Relaxed structures from a DFT study of Pb on Si's site at the coherent twin boundary on (111) in Si (Fd-3m)

They can include metastable forms, forms that only their symmetry keeps from distorting, and reference structures, such as a clean host or a free molecule. Many lattices were held, and may come from another functional. Learned potentials proposed many of the starting structures, and made any amorphous part.

A periodic cell with the fault and a point defect at one site (1 Pb and 287 Si atoms), relaxed in r2SCAN:
288
Lattice="11.54 -6.6626 0 0 13.3252 0 0 0 37.7229" pbc="T T T"
Si 5.76 -3.325 2.319
Si 9.616 -3.332 2.33
Si 0 0 2.337
Si 3.846 0.001 2.33
Si 7.693 0 2.332
Si 1.924 3.331 2.33
Si 5.78 3.337 2.319
Si 9.617 3.331 2.33
Si 0 6.651 2.319
Si 3.847 6.663 2.332
Si 7.693 6.664 2.33
Si 1.922 9.994 2.33
Si 7.68 -4.434 3.094
Si 1.924 -1.11 3.121
Si 5.768 -1.108 3.115
Si 9.616 -1.113 3.116
Si 0 2.221 3.121
Si 3.86 2.229 3.094
Si 7.696 2.222 3.116
Si 1.924 5.55 3.116
Si 5.772 5.554 3.116
Si 9.616 5.552 3.121
Si 0 8.868 3.094
Si 3.844 8.884 3.116
Si 7.673 -4.43 5.441
Si 3.867 2.233 5.44
Si 0 8.86 5.441
Si 1.927 -1.112 5.478
Si 5.769 -1.107 5.471
Si 9.615 -1.113 5.471
Si 0 2.225 5.478
Si 7.696 2.22 5.471
Si 1.925 5.55 5.471
Si 5.771 5.555 5.471
Si 9.613 5.55 5.478
Si 3.844 8.883 5.471
Si 9.588 -5.536 6.22
Si 1.952 1.127 6.22
Si 0 11.071 6.22
Si 3.849 -2.222 6.26
Si 7.689 -2.219 6.256
Si 5.774 1.113 6.256
Si 9.617 1.106 6.256
Si 0 4.445 6.26
Si 3.851 4.444 6.256
Si 7.691 4.44 6.26
Si 1.923 7.769 6.256
Si 5.766 7.776 6.256
Si 9.438 -5.449 8.547
Si 2.101 1.213 8.546
Si 0 10.898 8.547
Si 3.841 -2.217 8.614
Si 7.668 -2.197 8.613
Si 5.803 1.121 8.613
Si 9.609 1.076 8.613
Si 0 4.435 8.614
Si 7.7 4.445 8.614
Si 3.872 4.465 8.613
Si 1.931 7.739 8.613
Si 5.736 7.783 8.613
Si 5.762 -3.327 9.406
Si 9.584 -3.288 9.406
Pb 0 0 9.416
Si 3.901 0.007 9.405
Si 7.693 0 9.408
Si 5.778 3.336 9.406
Si 9.596 3.281 9.406
Si 1.956 3.374 9.405
Si 0 6.654 9.406
Si 3.847 6.663 9.408
Si 7.639 6.669 9.406
Si 1.945 9.944 9.405
Si 5.77 -3.331 11.782
Si 9.615 -3.332 11.783
Si 3.847 0.002 11.783
Si 7.694 0 11.784
Si 1.926 3.331 11.783
Si 5.771 3.332 11.782
Si 9.618 3.33 11.783
Si 0 6.662 11.782
Si 3.847 6.663 11.784
Si 7.693 6.665 11.783
Si 1.922 9.992 11.783
Si 0 0 12.008
Si 9.591 -5.538 12.62
Si 3.846 -2.221 12.569
Si 7.693 -2.222 12.575
Si 1.949 1.125 12.619
Si 5.77 1.111 12.574
Si 9.618 1.11 12.575
Si 0 4.441 12.569
Si 3.847 4.441 12.575
Si 7.694 4.442 12.57
Si 1.922 7.773 12.575
Si 5.77 7.774 12.575
Si 0 11.075 12.62
Si 3.846 -2.22 14.925
Si 7.691 -2.22 14.93
Si 5.772 1.113 14.93
Si 9.618 1.108 14.93
Si 0 4.441 14.925
Si 3.849 4.442 14.93
Si 7.695 4.442 14.926
Si 1.923 7.771 14.93
Si 5.769 7.775 14.93
Si 9.597 -5.54 14.962
Si 1.944 1.122 14.962
Si 0 11.081 14.962
Si 7.679 -4.433 15.736
Si 1.925 -1.111 15.717
Si 5.768 -1.109 15.712
Si 9.616 -1.113 15.712
Si 0 2.223 15.717
Si 3.861 2.229 15.736
Si 7.695 2.222 15.712
Si 1.924 5.55 15.712
Si 5.772 5.554 15.712
Si 9.615 5.551 15.718
Si 0 8.867 15.736
Si 3.845 8.884 15.712
Si 7.685 -4.437 18.084
Si 1.925 -1.111 18.071
Si 5.769 -1.11 18.068
Si 9.617 -1.111 18.068
Si 0 2.223 18.071
Si 3.855 2.226 18.084
Si 7.694 2.221 18.068
Si 1.923 5.551 18.068
Si 5.771 5.553 18.068
Si 9.615 5.551 18.072
Si 0 8.874 18.084
Si 3.846 8.884 18.068
Si 5.764 -3.328 18.861
Si 9.616 -3.33 18.856
Si 0 0 18.852
Si 3.848 0 18.856
Si 7.693 0 18.851
Si 1.924 3.332 18.856
Si 5.776 3.335 18.861
Si 9.616 3.33 18.856
Si 0 6.655 18.861
Si 3.847 6.663 18.851
Si 7.692 6.663 18.856
Si 1.923 9.993 18.856
Si 5.766 -3.329 21.213
Si 9.616 -3.331 21.21
Si 0 0 21.207
Si 3.847 0 21.21
Si 7.693 0 21.207
Si 1.923 3.332 21.21
Si 5.773 3.333 21.213
Si 9.616 3.331 21.21
Si 0 6.659 21.213
Si 3.846 6.663 21.207
Si 7.693 6.662 21.21
Si 1.924 9.994 21.21
Si 9.616 -5.552 21.992
Si 3.844 -2.22 21.996
Si 7.692 -2.22 21.992
Si 1.923 1.111 21.991
Si 5.77 1.111 21.992
Si 9.616 1.11 21.992
Si 0 4.44 21.996
Si 3.847 4.442 21.992
Si 7.695 4.443 21.996
Si 1.923 7.772 21.992
Si 5.769 7.773 21.992
Si 0 11.104 21.991
Si 9.616 -5.552 24.346
Si 3.845 -2.22 24.349
Si 7.693 -2.22 24.346
Si 1.923 1.111 24.346
Si 5.77 1.111 24.346
Si 9.616 1.11 24.346
Si 0 4.441 24.349
Si 3.846 4.442 24.346
Si 7.694 4.443 24.349
Si 1.923 7.773 24.346
Si 5.769 7.773 24.346
Si 0 11.105 24.346
Si 7.693 -4.442 25.128
Si 1.922 -1.11 25.13
Si 5.769 -1.11 25.129
Si 9.616 -1.11 25.13
Si 0 2.22 25.13
Si 3.846 2.221 25.128
Si 7.693 2.221 25.129
Si 1.923 5.552 25.13
Si 5.769 5.552 25.129
Si 9.617 5.553 25.13
Si 0 8.884 25.128
Si 3.846 8.884 25.129
Si 7.693 -4.441 27.48
Si 1.923 -1.11 27.481
Si 5.77 -1.11 27.481
Si 9.616 -1.11 27.481
Si 0 2.221 27.481
Si 3.846 2.221 27.48
Si 7.693 2.221 27.481
Si 1.923 5.553 27.481
Si 5.77 5.553 27.481
Si 9.617 5.553 27.481
Si 0 8.884 27.48
Si 3.846 8.884 27.481
Si 5.77 -3.331 28.268
Si 9.616 -3.331 28.267
Si 0 0 28.267
Si 3.846 0 28.267
Si 7.693 0 28.267
Si 1.923 3.332 28.267
Si 5.769 3.332 28.268
Si 9.616 3.332 28.267
Si 0 6.663 28.268
Si 3.846 6.663 28.267
Si 7.693 6.663 28.267
Si 1.923 9.994 28.267
Si 5.77 -3.331 30.64
Si 9.616 -3.331 30.64
Si -0.001 0 30.639
Si 3.846 0.001 30.64
Si 7.693 0 30.64
Si 1.923 3.332 30.64
Si 5.769 3.332 30.64
Si 9.616 3.332 30.64
Si -0.001 6.663 30.64
Si 3.846 6.663 30.64
Si 7.693 6.663 30.64
Si 1.923 9.994 30.64
Si 7.693 -4.441 31.427
Si 1.922 -1.11 31.425
Si 5.77 -1.11 31.426
Si 9.616 -1.11 31.426
Si 0 2.221 31.425
Si 3.846 2.221 31.427
Si 7.693 2.221 31.426
Si 1.923 5.553 31.426
Si 5.769 5.553 31.426
Si 9.617 5.553 31.425
Si 0 8.884 31.427
Si 3.846 8.884 31.426
Si 7.693 -4.442 33.78
Si 1.922 -1.109 33.777
Si 5.77 -1.11 33.778
Si 9.616 -1.11 33.778
Si -0.001 2.22 33.777
Si 3.846 2.221 33.78
Si 7.693 2.221 33.778
Si 1.923 5.553 33.778
Si 5.769 5.553 33.778
Si 9.617 5.553 33.777
Si -0.001 8.884 33.78
Si 3.846 8.884 33.778
Si 9.617 -5.552 34.562
Si 3.845 -2.22 34.557
Si 7.693 -2.22 34.562
Si 1.922 1.111 34.562
Si 5.77 1.11 34.562
Si 9.616 1.111 34.562
Si 0 4.44 34.557
Si 3.846 4.442 34.562
Si 7.694 4.443 34.557
Si 1.923 7.774 34.562
Si 5.769 7.773 34.562
Si 0 11.105 34.562
Si 9.617 -5.552 36.917
Si 3.843 -2.219 36.909
Si 7.693 -2.22 36.916
Si 1.922 1.11 36.917
Si 5.77 1.111 36.916
Si 9.616 1.11 36.916
Si 0 4.439 36.909
Si 3.846 4.442 36.916
Si 7.696 4.444 36.909
Si 1.923 7.773 36.916
Si 5.769 7.773 36.916
Si 0 11.105 36.917
Si 5.765 -3.328 37.691
Si 9.617 -3.331 37.699
Si 0 0 37.703
Si 3.846 -0.001 37.698
Si 7.693 0 37.7
Si 1.922 3.331 37.698
Si 5.775 3.334 37.691
Si 9.616 3.332 37.699
Si 0 6.657 37.691
Si 3.846 6.663 37.7
Si 7.694 6.662 37.699
Si 1.923 9.995 37.698

A periodic cell with the fault and a point defect at one site (1 Pb and 287 Si atoms), relaxed in r2SCAN:
288
Lattice="11.54 -6.6626 0 0 13.3252 0 0 0 37.7229" pbc="T T T"
Si 9.6 -3.324 2.308
Si 3.848 -0.002 2.33
Si 7.692 0 2.333
Si 11.538 -0.002 2.333
Si 1.922 3.332 2.33
Si 5.785 3.339 2.308
Si 9.617 3.33 2.333
Si 3.847 6.661 2.333
Si 7.693 6.663 2.333
Si 11.537 6.66 2.33
Si 1.922 9.975 2.308
Si 5.768 9.993 2.333
Si 7.692 -4.441 3.117
Si 11.517 -4.43 3.084
Si 5.771 -1.112 3.12
Si 9.615 -1.112 3.117
Si 3.868 2.233 3.084
Si 7.693 2.221 3.117
Si 1.923 5.552 3.12
Si 5.771 5.551 3.117
Si 9.615 5.551 3.12
Si 0.001 8.881 3.117
Si 3.845 8.882 3.117
Si 1.923 12.189 3.084
Si 11.509 -4.427 5.428
Si 3.872 2.236 5.428
Si 1.921 12.18 5.428
Si 5.773 -1.114 5.477
Si 9.617 -1.113 5.474
Si 7.689 2.219 5.474
Si 11.538 2.222 5.474
Si 5.766 5.55 5.474
Si 9.609 5.548 5.476
Si 1.921 5.556 5.477
Si 3.844 8.885 5.474
Si 7.693 8.882 5.474
Si 1.921 1.109 6.029
Si 3.849 -2.22 6.263
Si 7.696 -2.224 6.266
Si 5.768 1.105 6.264
Si 9.615 1.109 6.257
Si 0.002 4.443 6.264
Si 3.841 4.443 6.263
Si 7.686 4.438 6.266
Si 11.533 4.443 6.263
Si 1.921 7.777 6.265
Si 5.768 7.772 6.257
Si 9.614 7.767 6.264
Si 7.697 -2.225 8.622
Si 11.514 -2.176 8.622
Pb 1.921 1.11 8.602
Si 5.818 1.106 8.622
Si 9.614 1.109 8.612
Si 7.683 4.437 8.622
Si 11.508 4.398 8.622
Si 3.866 4.487 8.622
Si 1.92 7.78 8.621
Si 5.767 7.772 8.611
Si 9.562 7.768 8.622
Si 3.872 11.061 8.622
Si 9.618 -3.335 9.417
Si 7.724 -0.008 9.408
Si 11.527 0.031 9.408
Si 5.762 3.327 9.417
Si 9.59 3.305 9.408
Si 3.854 6.694 9.408
Si 7.657 6.654 9.408
Si 1.92 9.999 9.416
Si 5.79 9.968 9.408
Si 4.021 -0.103 9.483
Si 1.921 3.534 9.483
Si 11.36 6.559 9.483
Si 9.616 -3.334 11.793
Si 3.872 -0.017 11.828
Si 7.696 -0.002 11.785
Si 11.535 0.005 11.785
Si 5.764 3.329 11.793
Si 9.609 3.327 11.785
Si 1.92 3.362 11.828
Si 11.509 6.646 11.828
Si 3.845 6.667 11.785
Si 7.685 6.661 11.785
Si 1.92 9.997 11.793
Si 5.771 9.989 11.785
Si 1.92 1.109 12.549
Si 7.692 -2.222 12.576
Si 11.527 -2.21 12.595
Si 5.782 1.112 12.596
Si 9.614 1.11 12.579
Si 7.689 4.44 12.576
Si 11.531 4.427 12.595
Si 3.853 4.453 12.595
Si 1.92 7.774 12.576
Si 5.767 7.772 12.579
Si 9.598 7.774 12.595
Si 3.849 11.089 12.595
Si 7.691 -2.221 14.931
Si 11.531 -2.215 14.943
Si 1.921 1.11 14.91
Si 5.776 1.114 14.943
Si 9.614 1.11 14.933
Si 3.851 4.447 14.943
Si 7.691 4.442 14.931
Si 11.536 4.433 14.943
Si 1.921 7.773 14.931
Si 5.768 7.773 14.933
Si 9.606 7.776 14.943
Si 3.846 11.096 14.943
Si 11.538 -4.443 15.709
Si 1.921 -1.109 15.709
Si 5.769 -1.111 15.717
Si 9.609 -1.108 15.723
Si 3.843 2.22 15.709
Si 7.696 2.224 15.723
Si 11.538 2.215 15.722
Si 1.921 5.553 15.717
Si 5.773 5.555 15.723
Si 9.613 5.551 15.717
Si 3.844 8.877 15.722
Si 7.686 8.887 15.723
Si 7.69 -4.439 18.075
Si 1.922 -1.108 18.065
Si 5.769 -1.11 18.071
Si 9.613 -1.108 18.075
Si 0.001 2.221 18.065
Si 3.844 2.221 18.065
Si 7.695 2.223 18.075
Si 1.922 5.553 18.071
Si 5.771 5.554 18.075
Si 9.615 5.553 18.071
Si -0.001 8.881 18.075
Si 3.845 8.881 18.075
Si 11.539 -6.662 18.852
Si 5.767 -3.33 18.857
Si 9.616 -3.331 18.852
Si 3.845 0.001 18.852
Si 7.691 0.002 18.857
Si 11.538 -0.001 18.857
Si 1.922 3.332 18.852
Si 5.767 3.331 18.852
Si 9.617 3.333 18.857
Si 3.845 6.662 18.857
Si 7.693 6.664 18.857
Si 1.922 9.996 18.851
Si 5.77 -3.329 21.21
Si 9.618 -3.331 21.206
Si 0.001 0.002 21.206
Si 3.847 0.002 21.207
Si 7.693 0.002 21.21
Si 1.924 3.332 21.207
Si 5.769 3.332 21.207
Si 9.618 3.333 21.21
Si 0 6.663 21.21
Si 3.847 6.663 21.21
Si 7.694 6.664 21.21
Si 1.924 9.997 21.206
Si 9.618 -5.551 21.992
Si 3.846 -2.219 21.992
Si 7.694 -2.22 21.991
Si 1.923 1.112 21.991
Si 5.769 1.112 21.992
Si 9.617 1.112 21.992
Si 0 4.442 21.992
Si 3.846 4.442 21.992
Si 7.692 4.442 21.991
Si 1.923 7.776 21.99
Si 5.77 7.774 21.992
Si 0.001 11.106 21.992
Si 9.619 -5.551 24.345
Si 3.848 -2.219 24.345
Si 7.696 -2.22 24.344
Si 1.925 1.112 24.345
Si 5.771 1.112 24.345
Si 9.619 1.112 24.345
Si 0.002 4.443 24.345
Si 3.848 4.443 24.345
Si 7.695 4.443 24.344
Si 1.925 7.775 24.344
Si 5.772 7.774 24.345
Si 0.002 11.106 24.345
Si 7.695 -4.441 25.127
Si 1.925 -1.109 25.128
Si 5.772 -1.11 25.127
Si 9.619 -1.109 25.127
Si 0.002 2.222 25.128
Si 3.848 2.222 25.128
Si 7.695 2.222 25.128
Si 1.925 5.554 25.127
Si 5.771 5.553 25.127
Si 9.618 5.553 25.127
Si 0.002 8.885 25.127
Si 3.848 8.885 25.127
Si 7.697 -4.441 27.479
Si 1.927 -1.109 27.48
Si 5.773 -1.109 27.479
Si 9.62 -1.11 27.479
Si 0.004 2.222 27.48
Si 3.85 2.222 27.48
Si 7.696 2.222 27.479
Si 1.927 5.554 27.479
Si 5.773 5.553 27.479
Si 9.62 5.553 27.479
Si 0.003 8.885 27.479
Si 3.85 8.885 27.479
Si 5.773 -3.33 28.265
Si 9.62 -3.33 28.267
Si 0.003 0.001 28.266
Si 3.85 0.001 28.266
Si 7.697 0.001 28.265
Si 1.926 3.333 28.266
Si 5.773 3.332 28.267
Si 9.619 3.332 28.265
Si 0.003 6.664 28.265
Si 3.85 6.664 28.265
Si 7.696 6.664 28.265
Si 1.926 9.995 28.266
Si 5.774 -3.331 30.638
Si 9.621 -3.331 30.639
Si 0.004 0.001 30.638
Si 3.849 0.001 30.638
Si 7.697 0.001 30.638
Si 1.927 3.332 30.638
Si 5.773 3.332 30.64
Si 9.62 3.332 30.638
Si 0.003 6.664 30.638
Si 3.85 6.664 30.637
Si 7.696 6.663 30.637
Si 1.927 9.996 30.639
Si 7.697 -4.441 31.425
Si 1.927 -1.109 31.427
Si 5.773 -1.109 31.422
Si 9.621 -1.109 31.425
Si 0.004 2.222 31.427
Si 3.85 2.222 31.427
Si 7.697 2.221 31.425
Si 1.927 5.553 31.422
Si 5.773 5.553 31.425
Si 9.621 5.553 31.422
Si 0.003 8.885 31.425
Si 3.851 8.885 31.425
Si 7.695 -4.442 33.777
Si 1.926 -1.11 33.779
Si 5.771 -1.109 33.772
Si 9.619 -1.11 33.777
Si 0.003 2.221 33.779
Si 3.849 2.221 33.779
Si 7.696 2.221 33.777
Si 1.926 5.551 33.772
Si 5.772 5.553 33.777
Si 9.62 5.553 33.772
Si 0.002 8.883 33.777
Si 3.849 8.883 33.776
Si 9.619 -5.553 34.559
Si 3.85 -2.221 34.559
Si 7.693 -2.219 34.554
Si 1.926 1.111 34.564
Si 5.773 1.11 34.559
Si 9.619 1.111 34.561
Si 0.003 4.443 34.559
Si 3.849 4.443 34.559
Si 7.699 4.444 34.554
Si 1.926 7.77 34.554
Si 5.773 7.773 34.561
Si 0.002 11.105 34.559
Si 9.616 -5.553 36.913
Si 3.848 -2.222 36.913
Si 7.688 -2.218 36.906
Si 1.924 1.11 36.919
Si 5.772 1.11 36.913
Si 9.617 1.11 36.916
Si 0 4.442 36.913
Si 3.848 4.442 36.913
Si 7.7 4.445 36.906
Si 1.924 7.765 36.906
Si 5.771 7.773 36.916
Si 0 11.103 36.913
Si 5.771 -3.331 37.7
Si 9.61 -3.327 37.683
Si 3.85 -0.002 37.699
Si 7.694 0 37.7
Si 1.924 3.333 37.699
Si 5.779 3.336 37.682
Si 9.618 3.331 37.7
Si 0.001 6.662 37.7
Si 3.848 6.662 37.7
Si 7.695 6.662 37.7
Si 1.924 9.984 37.682
Si -0.001 13.324 37.699

A periodic cell with the fault and a point defect at one site (1 Pb and 287 Si atoms), relaxed in r2SCAN:
288
Lattice="11.54 -6.6626 0 0 13.3252 0 0 0 37.7229" pbc="T T T"
Si 9.594 -3.32 2.297
Si 3.849 -0.003 2.337
Si 7.692 0.001 2.332
Si 11.537 -0.003 2.332
Si 1.922 3.334 2.337
Si 5.791 3.343 2.297
Si 9.618 3.329 2.332
Si 3.848 6.66 2.332
Si 7.693 6.664 2.332
Si 11.536 6.66 2.338
Si 1.922 9.967 2.297
Si 5.766 9.991 2.332
Si 7.69 -4.44 3.117
Si 11.508 -4.425 3.076
Si 5.772 -1.113 3.119
Si 9.612 -1.11 3.118
Si 3.877 2.238 3.076
Si 7.695 2.222 3.117
Si 9.613 5.549 3.12
Si 1.923 5.555 3.12
Si 5.773 5.552 3.117
Si 0 8.878 3.118
Si 3.845 8.878 3.117
Si 1.923 12.177 3.076
Si 11.36 -4.339 5.403
Si 4.023 2.324 5.403
Si 1.921 12.008 5.403
Si 5.764 -1.108 5.476
Si 9.591 -1.089 5.477
Si 7.723 2.23 5.477
Si 11.53 2.189 5.477
Si 1.922 5.547 5.476
Si 5.792 5.574 5.477
Si 9.619 5.554 5.476
Si 3.852 8.852 5.477
Si 7.66 8.892 5.477
Si 7.685 -2.218 6.265
Si 11.509 -2.179 6.264
Pb 1.921 1.11 6.255
Si 5.82 1.114 6.264
Si 9.615 1.11 6.265
Si 7.699 4.445 6.265
Si 11.516 4.394 6.264
Si 3.875 4.484 6.264
Si 1.922 7.765 6.265
Si 5.769 7.772 6.264
Si 9.564 7.777 6.264
Si 3.867 11.057 6.264
Si 9.615 -5.546 8.623
Si 7.687 -2.218 8.621
Si 11.534 -2.224 8.623
Si 5.766 1.116 8.622
Si 9.614 1.111 8.62
Si 3.848 4.439 8.623
Si 7.695 4.444 8.621
Si 1.921 7.769 8.621
Si 5.768 7.773 8.619
Si 0.003 11.104 8.623
Si 3.839 11.104 8.623
Si 1.921 1.111 8.829
Si 9.61 -3.328 9.415
Si 7.69 0.003 9.41
Si 11.536 -0.002 9.411
Si 5.772 3.334 9.415
Si 9.617 3.332 9.411
Si 3.846 6.661 9.41
Si 7.693 6.665 9.411
Si 1.921 9.99 9.415
Si 5.765 9.994 9.41
Si 3.868 -0.013 9.457
Si 1.921 3.359 9.457
Si 11.514 6.65 9.457
Si 5.769 -3.331 11.787
Si 9.616 -3.331 11.791
Si 3.862 -0.009 11.821
Si 7.693 0 11.787
Si 11.538 0.003 11.787
Si 5.766 3.332 11.791
Si 9.613 3.332 11.787
Si 1.921 3.353 11.821
Si 3.844 6.666 11.787
Si 7.69 6.663 11.787
Si 11.52 6.654 11.821
Si 1.921 9.998 11.791
Si 7.692 -2.22 12.575
Si 11.53 -2.212 12.59
Si 1.921 1.112 12.574
Si 5.778 1.114 12.59
Si 9.614 1.112 12.575
Si 7.69 4.442 12.575
Si 11.535 4.433 12.59
Si 3.851 4.451 12.59
Si 1.921 7.776 12.576
Si 5.768 7.774 12.575
Si 9.604 7.776 12.59
Si 3.848 11.096 12.59
Si 9.61 -5.548 14.939
Si 7.691 -2.219 14.93
Si 11.534 -2.216 14.939
Si 1.922 1.112 14.928
Si 5.773 1.115 14.939
Si 9.615 1.112 14.929
Si 3.85 4.446 14.939
Si 7.692 4.444 14.93
Si 11.538 4.438 14.939
Si 1.922 7.774 14.93
Si 5.769 7.775 14.929
Si 3.845 11.1 14.939
Si 7.688 -4.438 15.718
Si 11.538 -4.44 15.715
Si 1.922 -1.109 15.715
Si 5.769 -1.109 15.715
Si 9.611 -1.107 15.718
Si 3.845 2.223 15.715
Si 7.695 2.225 15.718
Si 11.538 2.218 15.718
Si 1.922 5.555 15.715
Si 5.772 5.556 15.718
Si 9.614 5.553 15.715
Si 3.845 8.881 15.718
Si 7.691 -4.439 18.071
Si 1.923 -1.109 18.069
Si 5.77 -1.109 18.069
Si 9.614 -1.108 18.071
Si 0 2.222 18.069
Si 3.846 2.222 18.069
Si 7.695 2.224 18.071
Si 1.923 5.554 18.069
Si 5.772 5.555 18.071
Si 9.616 5.554 18.069
Si 0 8.883 18.072
Si 3.846 8.883 18.071
Si 5.768 -3.329 18.854
Si 9.616 -3.33 18.852
Si -0.001 0.001 18.853
Si 3.846 0.001 18.853
Si 7.692 0.002 18.854
Si 1.923 3.333 18.853
Si 5.769 3.333 18.852
Si 9.617 3.333 18.854
Si -0.001 6.663 18.855
Si 3.846 6.663 18.854
Si 7.694 6.665 18.854
Si 1.923 9.995 18.852
Si 5.77 -3.33 21.208
Si 9.617 -3.33 21.206
Si 0.001 0.001 21.207
Si 3.847 0.001 21.207
Si 7.694 0.001 21.207
Si 1.924 3.332 21.207
Si 5.77 3.332 21.206
Si 9.618 3.333 21.208
Si 0.001 6.663 21.208
Si 3.847 6.663 21.207
Si 7.695 6.664 21.207
Si 1.924 9.995 21.206
Si 9.617 -5.551 21.991
Si 3.847 -2.22 21.99
Si 7.694 -2.22 21.99
Si 1.924 1.111 21.991
Si 5.77 1.111 21.99
Si 9.617 1.111 21.99
Si 0 4.442 21.991
Si 3.847 4.442 21.99
Si 7.693 4.443 21.99
Si 1.924 7.774 21.99
Si 5.77 7.774 21.99
Si 0.001 11.105 21.99
Si 9.619 -5.552 24.344
Si 3.848 -2.221 24.344
Si 7.695 -2.221 24.343
Si 1.925 1.11 24.344
Si 5.771 1.11 24.344
Si 9.618 1.11 24.344
Si 0.002 4.441 24.344
Si 3.848 4.441 24.344
Si 7.695 4.441 24.343
Si 1.925 7.773 24.343
Si 5.772 7.773 24.344
Si 0.002 11.105 24.344
Si 7.695 -4.442 25.126
Si 1.925 -1.111 25.127
Si 5.772 -1.111 25.126
Si 9.618 -1.111 25.126
Si 0.001 2.221 25.127
Si 3.848 2.221 25.127
Si 7.695 2.221 25.126
Si 1.925 5.552 25.126
Si 5.771 5.552 25.126
Si 9.618 5.552 25.126
Si 0.001 8.884 25.126
Si 3.848 8.883 25.126
Si 7.697 -4.443 27.478
Si 1.926 -1.111 27.478
Si 5.773 -1.112 27.478
Si 9.62 -1.112 27.478
Si 0.003 2.22 27.478
Si 3.849 2.22 27.478
Si 7.695 2.22 27.478
Si 1.926 5.551 27.478
Si 5.772 5.551 27.478
Si 9.619 5.551 27.478
Si 0.003 8.883 27.478
Si 3.849 8.883 27.478
Si 5.773 -3.333 28.264
Si 9.619 -3.333 28.266
Si 0.003 -0.001 28.264
Si 3.849 -0.001 28.264
Si 7.696 -0.001 28.264
Si 1.926 3.33 28.264
Si 5.772 3.33 28.266
Si 9.618 3.33 28.264
Si 0.002 6.662 28.264
Si 3.849 6.662 28.264
Si 7.695 6.661 28.264
Si 1.926 9.993 28.265
Si 5.773 -3.334 30.636
Si 9.62 -3.334 30.639
Si 0.003 -0.001 30.636
Si 3.848 -0.001 30.636
Si 7.696 -0.002 30.636
Si 1.926 3.328 30.636
Si 5.771 3.329 30.639
Si 9.618 3.329 30.636
Si 0.002 6.661 30.637
Si 3.849 6.661 30.636
Si 7.695 6.66 30.636
Si 1.926 9.993 30.638
Si 7.696 -4.444 31.424
Si 1.926 -1.111 31.425
Si 5.771 -1.112 31.419
Si 9.62 -1.112 31.424
Si 0.004 2.218 31.426
Si 3.848 2.218 31.425
Si 7.696 2.218 31.424
Si 1.926 5.549 31.419
Si 5.772 5.55 31.424
Si 9.62 5.551 31.419
Si 0.002 8.882 31.424
Si 3.85 8.882 31.424
Si 1.925 -1.112 33.778
Si 5.768 -1.111 33.769
Si 9.618 -1.112 33.776
Si 0.002 2.218 33.778
Si 3.847 2.218 33.778
Si 7.695 2.219 33.776
Si 1.925 5.546 33.769
Si 5.771 5.55 33.776
Si 9.621 5.552 33.769
Si 0.001 8.881 33.776
Si 3.848 8.881 33.776
Si 7.695 8.881 33.776
Si 1.925 7.765 34.55
Si 3.849 -2.222 34.558
Si 7.69 -2.22 34.55
Si 1.925 1.108 34.564
Si 5.771 1.107 34.558
Si 9.618 1.108 34.56
Si 0.002 4.44 34.558
Si 3.847 4.44 34.558
Si 7.7 4.443 34.55
Si 5.772 7.771 34.56
Si 9.619 7.77 34.559
Si 0.001 11.103 34.558
Si 9.617 -5.553 36.913
Si 7.682 -2.216 36.901
Si 1.923 1.108 36.92
Si 5.77 1.109 36.912
Si 9.617 1.108 36.915
Si -0.001 4.439 36.912
Si 3.848 4.439 36.912
Si 7.705 4.446 36.9
Si 1.923 7.758 36.9
Si 5.77 7.771 36.915
Si 0.001 11.102 36.912
Si 3.846 11.102 36.912
Si 9.602 -3.325 37.675
Si 3.848 -0.003 37.703
Si 7.692 0 37.698
Si 1.924 3.33 37.703
Si 5.785 3.338 37.674
Si 9.619 3.33 37.698
Si 0 6.658 37.699
Si 3.848 6.659 37.698
Si 7.696 6.662 37.698
Si 1.924 9.975 37.675
Si 5.768 9.993 37.699
Si 0 13.323 37.703
